Relaxed structures from a DFT study of Y on Rh's site at the top of the slip by 1/6[11-2] on (111) in Rh (Fm-3m)

They can include metastable forms and reference structures, such as a clean host or a free molecule. Learned potentials proposed many of the starting structures, and made any amorphous part.

A guest at one site (Rh119Y), relaxed in r2SCAN with the slip held:
120
Lattice="8.0634 -4.6554 0 0 9.3109 0 -0.5913 1.2104 22.0072" pbc="T T T"
Rh 5.377 -1.553 1.06
Rh 1.344 0.776 1.059
Rh 4.031 0.776 1.062
Rh 6.72 0.775 1.06
Rh -0.002 3.104 1.063
Rh 2.687 3.104 1.061
Rh 5.377 3.104 1.063
Rh 1.344 5.433 1.06
Rh 4.032 5.432 1.059
Rh 6.72 5.431 1.059
Rh 0 7.759 1.059
Rh 2.688 7.758 1.064
Rh 4.03 -0.776 3.247
Rh 0.001 1.553 3.247
Rh 5.374 1.553 3.245
Rh 1.345 3.878 3.247
Rh 4.031 3.878 3.245
Rh 5.376 6.207 3.25
Rh 1.346 8.535 3.247
Rh 6.72 -0.775 3.254
Rh 2.687 1.552 3.256
Rh 6.719 3.879 3.251
Rh 0.001 6.207 3.25
Rh 2.688 6.208 3.254
Rh 6.724 -2.332 5.447
Rh 2.689 0.001 5.445
Rh 5.394 -0.009 5.416
Rh 1.344 2.328 5.445
Rh 4.032 2.327 5.443
Rh 6.716 2.321 5.441
Rh 0.008 4.651 5.445
Rh 2.689 4.676 5.416
Rh 5.368 4.656 5.44
Rh 1.343 6.989 5.448
Rh 4.032 6.993 5.444
Rh -0.021 9.298 5.41
Rh 5.379 -1.551 7.635
Rh 1.32 0.762 7.594
Rh 4.053 0.763 7.612
Rh 6.725 0.77 7.625
Rh 2.687 3.129 7.612
Rh 5.362 3.096 7.64
Rh 1.348 5.435 7.634
Rh 4.03 5.438 7.625
Rh 6.714 5.426 7.626
Rh -0.007 7.756 7.626
Rh 0.015 3.099 7.65
Rh 2.692 7.775 7.651
Rh 4.053 -0.828 9.848
Rh 6.714 -0.77 9.825
Rh -0.069 1.558 9.808
Rh 5.446 1.556 9.81
Rh 1.31 3.923 9.845
Rh 4.071 3.939 9.81
Rh 6.723 3.881 9.82
Rh 0.002 6.206 9.827
Rh 2.69 6.2 9.823
Rh 5.376 6.21 9.827
Rh 1.313 8.471 9.81
Y 2.689 1.552 9.942
Rh 4.788 -1.912 12.131
Rh 7.481 -1.893 12.11
Rh 0.759 0.438 12.096
Rh 6.121 0.445 12.111
Rh 4.755 2.746 12.107
Rh 7.469 2.763 12.112
Rh 0.739 5.102 12.131
Rh 3.446 5.079 12.111
Rh 6.128 5.086 12.112
Rh 2.101 7.427 12.11
Rh 3.496 0.366 12.236
Rh 2.066 2.844 12.236
Rh 7.475 -3.444 14.296
Rh 6.124 -1.12 14.304
Rh 2.096 1.21 14.314
Rh 4.796 1.219 14.329
Rh 7.468 1.216 14.308
Rh 3.454 3.543 14.329
Rh 6.136 3.542 14.308
Rh 2.093 5.864 14.303
Rh 4.787 5.859 14.309
Rh 0.755 8.197 14.297
Rh 3.438 -1.145 14.355
Rh 0.726 3.55 14.355
Rh 6.129 -2.671 16.496
Rh 2.093 -0.342 16.503
Rh 4.787 -0.342 16.506
Rh 7.468 -0.339 16.5
Rh 0.751 1.984 16.503
Rh 3.44 1.987 16.503
Rh 6.13 1.991 16.504
Rh 2.098 4.316 16.507
Rh 4.789 4.314 16.504
Rh 7.472 4.314 16.495
Rh 0.752 6.643 16.496
Rh 3.44 6.636 16.5
Rh 4.784 -1.895 18.69
Rh 7.47 -1.892 18.69
Rh 0.751 0.434 18.687
Rh 3.441 0.433 18.691
Rh 6.127 0.436 18.693
Rh 2.097 2.762 18.69
Rh 4.785 2.763 18.691
Rh 7.475 2.763 18.691
Rh 0.751 5.091 18.69
Rh 3.441 5.089 18.692
Rh 6.13 5.091 18.692
Rh 2.096 7.416 18.692
Rh 7.472 -3.444 20.879
Rh 3.44 -1.117 20.88
Rh 6.129 -1.117 20.879
Rh 2.096 1.211 20.877
Rh 4.783 1.212 20.883
Rh 7.472 1.211 20.879
Rh 0.754 3.538 20.878
Rh 3.439 3.535 20.881
Rh 6.129 3.538 20.88
Rh 2.096 5.865 20.878
Rh 4.784 5.865 20.88
Rh 0.754 8.194 20.88

A guest at one site (Rh119Y), relaxed in r2SCAN with the slip held:
120
Lattice="8.0634 -4.6554 0 0 9.3109 0 -0.5913 1.2104 22.0072" pbc="T T T"
Rh 6.72 5.432 1.049
Rh 0.001 7.759 1.05
Rh 5.376 -1.552 1.057
Rh 1.344 0.776 1.057
Rh 4.031 0.777 1.051
Rh 6.72 0.776 1.058
Rh 0 3.103 1.051
Rh 2.688 3.103 1.051
Rh 5.375 3.103 1.059
Rh 1.344 5.433 1.058
Rh 4.032 5.431 1.057
Rh 2.686 7.758 1.051
Rh 4.051 -0.787 3.217
Rh -0.001 1.553 3.244
Rh 2.688 1.552 3.245
Rh 1.345 3.902 3.218
Rh 6.7 3.868 3.216
Rh 1.344 8.534 3.244
Rh 6.726 -0.777 3.252
Rh 5.37 1.547 3.252
Rh 4.025 3.877 3.253
Rh -0.001 6.213 3.252
Rh 2.69 6.213 3.252
Rh 5.379 6.204 3.252
Rh 2.715 -0.016 5.399
Rh 5.381 -0.005 5.441
Rh 6.715 2.325 5.441
Rh 1.345 2.362 5.399
Rh 0.001 4.66 5.444
Rh 2.686 4.663 5.441
Rh 5.37 4.653 5.439
Rh 4.036 6.983 5.445
Rh -0.03 9.292 5.392
Rh 6.734 -2.335 5.46
Rh 4.018 2.319 5.461
Rh 1.345 6.998 5.46
Rh 5.375 -1.552 7.646
Rh 6.719 0.774 7.642
Rh 5.376 3.104 7.64
Rh -0.027 3.151 7.649
Rh 2.715 3.151 7.649
Rh 1.344 5.43 7.646
Rh 4.028 5.432 7.642
Rh 6.665 5.431 7.641
Rh -0.027 7.712 7.642
Y 1.346 0.778 7.701
Rh 4.087 0.775 7.651
Rh 2.716 7.713 7.653
Rh 4.013 -0.761 9.834
Rh 6.714 -0.773 9.847
Rh 5.399 1.556 9.835
Rh 1.348 3.857 9.832
Rh 4.048 3.898 9.835
Rh 6.729 3.886 9.81
Rh -0.004 6.19 9.832
Rh 2.688 6.201 9.847
Rh 5.36 6.213 9.831
Rh -0.061 1.562 9.928
Rh 2.763 1.596 9.924
Rh 1.322 8.475 9.928
Rh 4.788 -1.891 12.118
Rh 0.762 0.441 12.145
Rh 3.437 0.418 12.146
Rh 6.119 0.442 12.122
Rh 2.081 2.767 12.146
Rh 4.776 2.758 12.117
Rh 7.476 2.763 12.106
Rh 0.755 5.092 12.118
Rh 3.442 5.078 12.123
Rh 6.131 5.093 12.106
Rh 7.466 -1.868 12.166
Rh 2.116 7.399 12.166
Rh 7.47 -3.447 14.311
Rh 3.444 -1.122 14.321
Rh 6.126 -1.114 14.31
Rh 2.097 1.21 14.316
Rh 4.784 1.212 14.308
Rh 7.472 1.213 14.299
Rh 0.751 3.544 14.319
Rh 3.442 3.538 14.308
Rh 6.129 3.539 14.297
Rh 2.098 5.863 14.31
Rh 4.786 5.864 14.299
Rh 0.749 8.192 14.31
Rh 6.127 -2.669 16.493
Rh 2.097 -0.343 16.497
Rh 4.784 -0.339 16.497
Rh 7.471 -0.338 16.495
Rh 0.753 1.986 16.496
Rh 3.442 1.988 16.494
Rh 6.129 1.987 16.49
Rh 2.097 4.313 16.496
Rh 4.785 4.314 16.491
Rh 7.47 4.313 16.49
Rh 0.752 6.641 16.495
Rh 3.442 6.639 16.496
Rh 4.785 -1.893 18.685
Rh 7.473 -1.893 18.682
Rh 0.751 0.435 18.681
Rh 3.439 0.435 18.686
Rh 6.129 0.436 18.685
Rh 2.095 2.761 18.684
Rh 4.784 2.763 18.685
Rh 7.473 2.763 18.684
Rh 0.753 5.09 18.684
Rh 3.441 5.089 18.686
Rh 6.128 5.09 18.682
Rh 2.097 7.417 18.685
Rh 7.472 -3.445 20.871
Rh 3.441 -1.118 20.873
Rh 6.128 -1.117 20.875
Rh 2.095 1.211 20.872
Rh 4.786 1.21 20.873
Rh 7.472 1.212 20.873
Rh 0.753 3.539 20.872
Rh 3.442 3.538 20.876
Rh 6.127 3.538 20.872
Rh 2.097 5.867 20.872
Rh 4.783 5.865 20.873
Rh 0.752 8.192 20.875

A guest at one site (Rh119Y), relaxed in r2SCAN with the slip held:
120
Lattice="8.0634 -4.6554 0 0 9.3109 0 -0.5913 1.2104 22.0072" pbc="T T T"
Rh 1.344 0.775 1.046
Rh 4.053 0.763 1.02
Rh -0.001 3.105 1.046
Rh 2.689 3.104 1.047
Rh 6.698 5.419 1.021
Rh 1.344 5.456 1.02
Rh 5.38 -1.557 1.057
Rh 6.727 0.774 1.058
Rh 5.371 3.098 1.057
Rh 4.025 5.43 1.058
Rh -0.002 7.766 1.058
Rh 2.69 7.766 1.058
Rh 4.038 -0.779 3.25
Rh -0.035 1.531 3.192
Rh 2.722 1.532 3.191
Rh 1.344 3.921 3.192
Rh 6.713 3.877 3.249
Rh 0 6.215 3.249
Rh 5.369 6.203 3.249
Rh 6.733 -0.784 3.264
Rh 5.381 1.548 3.251
Rh 4.019 3.872 3.265
Rh 2.687 6.214 3.25
Rh 1.344 8.55 3.265
Rh 6.664 -2.327 5.457
Rh 2.717 -0.047 5.459
Rh 5.376 0 5.458
Y 1.342 2.326 5.452
Rh 4.087 2.328 5.46
Rh 6.72 2.328 5.458
Rh -0.028 4.703 5.456
Rh 2.716 4.704 5.459
Rh 5.375 4.655 5.457
Rh 1.344 6.984 5.458
Rh 4.032 6.983 5.457
Rh -0.028 9.262 5.458
Rh 4.018 0.783 7.646
Rh 1.343 5.417 7.645
Rh 6.732 5.438 7.645
Rh 5.369 -1.546 7.66
Rh 1.344 0.74 7.721
Rh 6.713 0.777 7.662
Rh -0.03 3.121 7.721
Rh 2.722 3.124 7.718
Rh 5.382 3.108 7.662
Rh 4.037 5.434 7.661
Rh 0.001 7.751 7.66
Rh 2.686 7.753 7.663
Rh 4.023 -0.775 9.838
Rh 5.373 1.558 9.845
Rh 6.726 3.881 9.835
Rh -0.004 6.2 9.838
Rh 2.692 6.202 9.844
Rh 5.38 6.212 9.835
Rh 6.701 -0.759 9.887
Rh -0.01 1.546 9.858
Rh 2.691 1.55 9.854
Rh 1.343 3.882 9.854
Rh 4.051 3.891 9.886
Rh 1.35 8.51 9.886
Rh 4.785 -1.894 12.117
Rh 7.474 -1.892 12.132
Rh 0.755 0.435 12.132
Rh 3.443 0.433 12.126
Rh 6.125 0.436 12.127
Rh 2.095 2.761 12.124
Rh 4.786 2.761 12.133
Rh 7.471 2.763 12.117
Rh 0.753 5.093 12.126
Rh 3.439 5.091 12.133
Rh 6.128 5.09 12.114
Rh 2.095 7.414 12.126
Rh 7.47 -3.446 14.301
Rh 3.44 -1.119 14.3
Rh 6.126 -1.117 14.304
Rh 2.098 1.21 14.304
Rh 4.784 1.211 14.306
Rh 7.471 1.21 14.3
Rh 0.754 3.539 14.302
Rh 3.441 3.539 14.304
Rh 6.13 3.539 14.3
Rh 2.096 5.865 14.304
Rh 4.785 5.867 14.302
Rh 0.753 8.193 14.306
Rh 6.128 -2.669 16.488
Rh 2.097 -0.341 16.489
Rh 4.785 -0.342 16.49
Rh 7.474 -0.341 16.486
Rh 0.752 1.987 16.485
Rh 3.439 1.987 16.491
Rh 6.129 1.987 16.488
Rh 2.095 4.313 16.489
Rh 4.784 4.314 16.489
Rh 7.472 4.315 16.489
Rh 0.752 6.642 16.489
Rh 3.44 6.641 16.488
Rh 4.782 -1.894 18.677
Rh 7.472 -1.893 18.676
Rh 0.753 0.434 18.68
Rh 3.442 0.434 18.678
Rh 6.128 0.435 18.679
Rh 2.096 2.762 18.676
Rh 4.786 2.762 18.677
Rh 7.472 2.764 18.677
Rh 0.752 5.09 18.678
Rh 3.442 5.09 18.681
Rh 6.127 5.089 18.677
Rh 2.097 7.419 18.676
Rh 7.473 -3.445 20.862
Rh 3.44 -1.118 20.87
Rh 6.129 -1.117 20.863
Rh 2.096 1.21 20.862
Rh 4.786 1.21 20.87
Rh 7.472 1.21 20.862
Rh 0.752 3.539 20.869
Rh 3.44 3.539 20.862
Rh 6.128 3.538 20.87
Rh 2.097 5.865 20.863
Rh 4.783 5.865 20.871
Rh 0.753 8.196 20.871

A guest at one site (Rh119Y), relaxed in r2SCAN with the slip held:
120
Lattice="8.0634 -4.6554 0 0 9.3109 0 -0.5913 1.2104 22.0072" pbc="T T T"
Rh 1.31 0.756 0.999
Rh 4.065 0.756 0.998
Rh 2.688 3.143 0.998
Rh 5.383 -1.554 1.054
Rh 6.726 0.771 1.054
Rh 0.013 3.096 1.069
Rh 5.362 3.096 1.07
Rh 1.345 5.439 1.053
Rh 4.031 5.438 1.054
Rh 6.713 5.427 1.054
Rh -0.007 7.757 1.054
Rh 2.688 7.774 1.07
Rh 4.06 -0.824 3.263
Rh 6.719 -0.776 3.262
Rh -0.057 1.552 3.26
Y 2.688 1.553 3.262
Rh 5.433 1.552 3.263
Rh 1.314 3.927 3.261
Rh 4.061 3.928 3.262
Rh 6.72 3.879 3.262
Rh 0.001 6.207 3.262
Rh 2.688 6.207 3.262
Rh 5.375 6.207 3.262
Rh 1.315 8.486 3.261
Rh 6.715 -2.324 5.471
Rh 2.689 -0.04 5.527
Rh 5.362 0.008 5.455
Rh 1.312 2.348 5.527
Rh 4.063 2.346 5.529
Rh 6.725 2.332 5.471
Rh 2.688 4.641 5.454
Rh -0.007 4.658 5.47
Rh 5.382 4.658 5.471
Rh 1.344 6.978 5.47
Rh 4.032 6.976 5.47
Rh 0.013 9.319 5.455
Rh 5.368 -1.551 7.658
Rh 1.345 0.776 7.67
Rh 4.033 0.775 7.671
Rh 6.714 0.781 7.659
Rh -0.023 3.116 7.696
Rh 2.687 3.105 7.67
Rh 5.401 3.118 7.697
Rh 1.342 5.424 7.657
Rh 4.033 5.424 7.658
Rh 6.725 5.437 7.659
Rh 2.687 7.733 7.697
Rh 0.008 7.761 7.658
Rh 4.032 -0.778 9.85
Rh 6.717 -0.775 9.843
Rh 2.689 1.553 9.843
Rh 1.343 3.88 9.849
Rh 6.722 3.881 9.841
Rh 0.002 6.207 9.841
Rh 2.687 6.204 9.842
Rh 5.376 6.209 9.841
Rh -0.001 1.549 9.851
Rh 5.376 1.552 9.85
Rh 4.032 3.88 9.851
Rh 1.342 8.536 9.851
Rh 4.785 -1.895 12.119
Rh 7.472 -1.891 12.122
Rh 0.752 0.434 12.121
Rh 3.44 0.434 12.119
Rh 6.129 0.435 12.119
Rh 2.096 2.76 12.117
Rh 4.785 2.762 12.121
Rh 7.472 2.762 12.116
Rh 0.752 5.092 12.118
Rh 3.441 5.091 12.118
Rh 6.128 5.09 12.117
Rh 2.097 7.417 12.123
Rh 7.471 -3.445 14.296
Rh 3.441 -1.117 14.298
Rh 6.129 -1.117 14.298
Rh 2.096 1.212 14.294
Rh 4.784 1.21 14.298
Rh 7.472 1.211 14.297
Rh 0.755 3.538 14.295
Rh 3.438 3.537 14.295
Rh 6.128 3.538 14.297
Rh 2.097 5.866 14.296
Rh 4.785 5.866 14.297
Rh 0.753 8.194 14.297
Rh 6.127 -2.67 16.481
Rh 2.096 -0.343 16.484
Rh 4.786 -0.342 16.482
Rh 7.471 -0.341 16.484
Rh 0.753 1.986 16.481
Rh 3.44 1.986 16.48
Rh 6.13 1.986 16.482
Rh 2.096 4.315 16.481
Rh 4.785 4.314 16.484
Rh 7.471 4.314 16.481
Rh 0.753 6.644 16.482
Rh 3.441 6.643 16.481
Rh 4.784 -1.894 18.675
Rh 7.472 -1.893 18.667
Rh 0.753 0.434 18.667
Rh 3.439 0.434 18.667
Rh 6.13 0.434 18.675
Rh 2.096 2.763 18.673
Rh 4.784 2.763 18.667
Rh 7.472 2.762 18.675
Rh 0.753 5.089 18.667
Rh 3.441 5.09 18.667
Rh 6.127 5.089 18.675
Rh 2.097 7.42 18.675
Rh 7.451 -3.458 20.833
Rh 4.806 1.198 20.832
Rh 2.097 5.89 20.832
Rh 3.442 -1.11 20.871
Rh 6.133 -1.123 20.87
Rh 2.097 1.21 20.859
Rh 7.479 1.209 20.87
Rh 0.751 3.539 20.859
Rh 3.441 3.539 20.859
Rh 6.124 3.533 20.87
Rh 4.777 5.864 20.87
Rh 0.751 8.201 20.87

A guest at one site (Rh119Y), relaxed in r2SCAN with the slip held:
120
Lattice="8.0634 -4.6554 0 0 9.3109 0 -0.5913 1.2104 22.0072" pbc="T T T"
Rh 5.376 -1.551 1.067
Y 1.344 0.775 1.068
Rh 4.088 0.776 1.067
Rh 6.721 0.776 1.066
Rh 5.376 3.104 1.067
Rh -0.029 3.152 1.066
Rh 2.716 3.152 1.066
Rh 1.344 5.431 1.066
Rh 4.031 5.431 1.067
Rh 6.663 5.432 1.066
Rh -0.029 7.711 1.067
Rh 2.717 7.71 1.069
Rh 4.018 -0.768 3.26
Rh 6.712 -0.773 3.274
Rh -0.034 1.571 3.332
Rh 2.723 1.572 3.332
Rh 5.382 1.556 3.275
Rh 1.343 3.865 3.259
Rh 4.038 3.882 3.275
Rh 6.732 3.887 3.259
Rh 0.001 6.201 3.274
Rh 2.687 6.199 3.275
Rh 5.37 6.212 3.274
Rh 1.343 8.496 3.331
Rh 6.698 -2.315 5.504
Rh 2.69 -0.001 5.478
Rh 5.371 0.005 5.467
Rh 1.344 2.329 5.478
Rh 4.053 2.34 5.505
Rh 6.727 2.329 5.467
Rh -0.002 4.649 5.466
Rh 2.69 4.649 5.467
Rh 5.38 4.661 5.467
Rh 1.344 6.959 5.503
Rh 4.025 6.985 5.467
Rh -0.001 9.311 5.479
Rh 5.373 -1.551 7.658
Rh 1.344 0.775 7.659
Rh 4.032 0.775 7.667
Rh 6.72 0.776 7.659
Rh 0.001 3.104 7.666
Rh 2.688 3.104 7.667
Rh 5.377 3.104 7.659
Rh 1.344 5.429 7.658
Rh 4.031 5.431 7.659
Rh 6.719 5.431 7.666
Rh -0.001 7.759 7.666
Rh 2.688 7.76 7.666
Rh 4.03 -0.778 9.838
Rh 6.718 -0.775 9.84
Rh 0.002 1.552 9.839
Rh 2.689 1.553 9.839
Rh 5.377 1.553 9.841
Rh 1.341 3.879 9.837
Rh 4.033 3.881 9.842
Rh 6.72 3.881 9.838
Rh 0.001 6.205 9.841
Rh 2.688 6.205 9.84
Rh 5.374 6.208 9.84
Rh 1.344 8.535 9.839
Rh 4.785 -1.894 12.113
Rh 7.473 -1.894 12.111
Rh 0.751 0.435 12.109
Rh 3.44 0.436 12.115
Rh 6.129 0.434 12.112
Rh 2.098 2.761 12.112
Rh 4.783 2.762 12.114
Rh 7.472 2.762 12.113
Rh 0.752 5.09 12.112
Rh 3.439 5.089 12.112
Rh 6.128 5.09 12.112
Rh 2.097 7.419 12.113
Rh 7.472 -3.446 14.288
Rh 3.441 -1.118 14.29
Rh 6.127 -1.117 14.292
Rh 2.096 1.211 14.288
Rh 4.786 1.21 14.29
Rh 7.472 1.211 14.29
Rh 0.753 3.538 14.288
Rh 3.442 3.539 14.294
Rh 6.127 3.538 14.289
Rh 2.096 5.867 14.289
Rh 4.782 5.865 14.289
Rh 0.753 8.192 14.292
Rh 6.129 -2.669 16.471
Rh 2.095 -0.342 16.471
Rh 4.786 -0.342 16.479
Rh 7.472 -0.342 16.471
Rh 0.753 1.987 16.477
Rh 3.44 1.987 16.471
Rh 6.128 1.986 16.479
Rh 2.096 4.314 16.472
Rh 4.783 4.313 16.48
Rh 7.473 4.314 16.471
Rh 0.753 6.644 16.48
Rh 3.44 6.642 16.479
Rh 3.462 0.422 18.637
Rh 0.753 5.114 18.638
Rh 6.107 5.077 18.637
Rh 4.789 -1.899 18.675
Rh 7.47 -1.892 18.663
Rh 0.753 0.433 18.663
Rh 6.135 0.433 18.675
Rh 2.098 2.763 18.664
Rh 4.78 2.757 18.675
Rh 7.47 2.769 18.675
Rh 3.434 5.088 18.675
Rh 2.098 7.425 18.675
Rh 7.439 -3.465 20.811
Rh 2.13 1.192 20.81
Rh 0.753 3.578 20.811
Rh 3.447 -1.12 20.867
Rh 6.141 -1.125 20.882
Rh 4.79 1.206 20.867
Rh 7.473 1.217 20.866
Rh 3.428 3.53 20.882
Rh 6.122 3.536 20.867
Rh 2.095 5.872 20.867
Rh 4.778 5.861 20.866
Rh 0.753 8.208 20.882
